Relaxed structures: Hf4Al2CN

In Hf4Al2CN, every N atom was replaced by B or F. Each began in the structure of Hf4Al2CN, and the atoms and the lattice relaxed within its symmetry.

Hf4Al2CN (P-3m1), relaxed in r2SCAN (our DFT code):
{"group": "P-3m1", "cell": {"a": 3.224, "c": 14.279}, "sites": [["Al", "2d", "1/3", "2/3", 0.7479], ["C", "1a", 0, 0, 0], ["Hf", "2d", "1/3", "2/3", 0.0888], ["Hf", "2d", "1/3", "2/3", 0.4119], ["N", "1b", 0, 0, 0.5]]}

Hf4Al2CN (P-3m1), relaxed in optB86b-vdW (VASP):
{"group": "P-3m1", "cell": {"a": 3.221, "c": 14.261}, "sites": [["Al", "2d", "1/3", "2/3", 0.7479], ["C", "1a", 0, 0, 0], ["Hf", "2d", "1/3", "2/3", 0.0889], ["Hf", "2d", "1/3", "2/3", 0.4122], ["N", "1b", 0, 0, 0.5]]}

Hf4Al2CN (P-3m1), relaxed in MS-PBEl (VASP):
{"group": "P-3m1", "cell": {"a": 3.219, "c": 14.302}, "sites": [["Al", "2d", "1/3", "2/3", 0.7477], ["C", "1a", 0, 0, 0], ["Hf", "2d", "1/3", "2/3", 0.0883], ["Hf", "2d", "1/3", "2/3", 0.4126], ["N", "1b", 0, 0, 0.5]]}

Hf4Al2CB (P-3m1), relaxed in PBEsol (our DFT code):
{"group": "P-3m1", "cell": {"a": 3.285, "c": 14.446}, "sites": [["Al", "2d", "1/3", "2/3", 0.7534], ["B", "1b", 0, 0, 0.5], ["C", "1a", 0, 0, 0], ["Hf", "2d", "1/3", "2/3", 0.0855], ["Hf", "2d", "1/3", "2/3", 0.4097]]}

Hf4Al2CB (P-3m1), relaxed in optB86b-vdW (VASP):
{"group": "P-3m1", "cell": {"a": 3.304, "c": 14.486}, "sites": [["Al", "2d", "1/3", "2/3", 0.7535], ["B", "1b", 0, 0, 0.5], ["C", "1a", 0, 0, 0], ["Hf", "2d", "1/3", "2/3", 0.0857], ["Hf", "2d", "1/3", "2/3", 0.4096]]}

Hf4Al2CB (P-3m1), relaxed in MS-PBEl (VASP):
{"group": "P-3m1", "cell": {"a": 3.304, "c": 14.548}, "sites": [["Al", "2d", "1/3", "2/3", 0.7536], ["B", "1b", 0, 0, 0.5], ["C", "1a", 0, 0, 0], ["Hf", "2d", "1/3", "2/3", 0.0849], ["Hf", "2d", "1/3", "2/3", 0.4105]]}

Hf4Al2CF (P-3m1), unstable to distortion according to a learned potential, relaxed in PBEsol (our DFT code) (doubtful: two programs disagree under PBEsol):
{"group": "P-3m1", "cell": {"a": 3.166, "c": 15.046}, "sites": [["Al", "2d", "1/3", "2/3", 0.7591], ["C", "1a", 0, 0, 0], ["F", "1b", 0, 0, 0.5], ["Hf", "2d", "1/3", "2/3", 0.0845], ["Hf", "2d", "1/3", "2/3", 0.3911]]}

Hf4Al2CF (P-3m1), unstable to distortion according to a learned potential, relaxed in MS-PBEl (VASP):
{"group": "P-3m1", "cell": {"a": 3.151, "c": 15.582}, "sites": [["Al", "2d", "1/3", "2/3", 0.7646], ["C", "1a", 0, 0, 0], ["F", "1b", 0, 0, 0.5], ["Hf", "2d", "1/3", "2/3", 0.0822], ["Hf", "2d", "1/3", "2/3", 0.3825]]}

Hf4Al2CF (P-3m1), held on the lattice of Hf4Al2CN, relaxed in r2SCAN (our DFT code):
{"group": "P-3m1", "cell": {"a": 3.224, "c": 14.279}, "sites": [["Al", "2d", "1/3", "2/3", 0.755], ["C", "1a", 0, 0, 0], ["F", "1b", 0, 0, 0.5], ["Hf", "2d", "1/3", "2/3", 0.088], ["Hf", "2d", "1/3", "2/3", 0.3961]]}

Hf4Al2CF (P-3m1), held on the lattice of Hf4Al2CN, relaxed in PBEsol (our DFT code):
{"group": "P-3m1", "cell": {"a": 3.207, "c": 14.212}, "sites": [["Al", "2d", "1/3", "2/3", 0.7549], ["C", "1a", 0, 0, 0], ["F", "1b", 0, 0, 0.5], ["Hf", "2d", "1/3", "2/3", 0.0879], ["Hf", "2d", "1/3", "2/3", 0.3965]]}

Hf4Al2CF (P-3m1), held on the lattice of Hf4Al2CN, relaxed in MS-PBEl (VASP):
{"group": "P-3m1", "cell": {"a": 3.219, "c": 14.302}, "sites": [["Al", "2d", "1/3", "2/3", 0.7549], ["C", "1a", 0, 0, 0], ["F", "1b", 0, 0, 0.5], ["Hf", "2d", "1/3", "2/3", 0.0875], ["Hf", "2d", "1/3", "2/3", 0.3958]]}
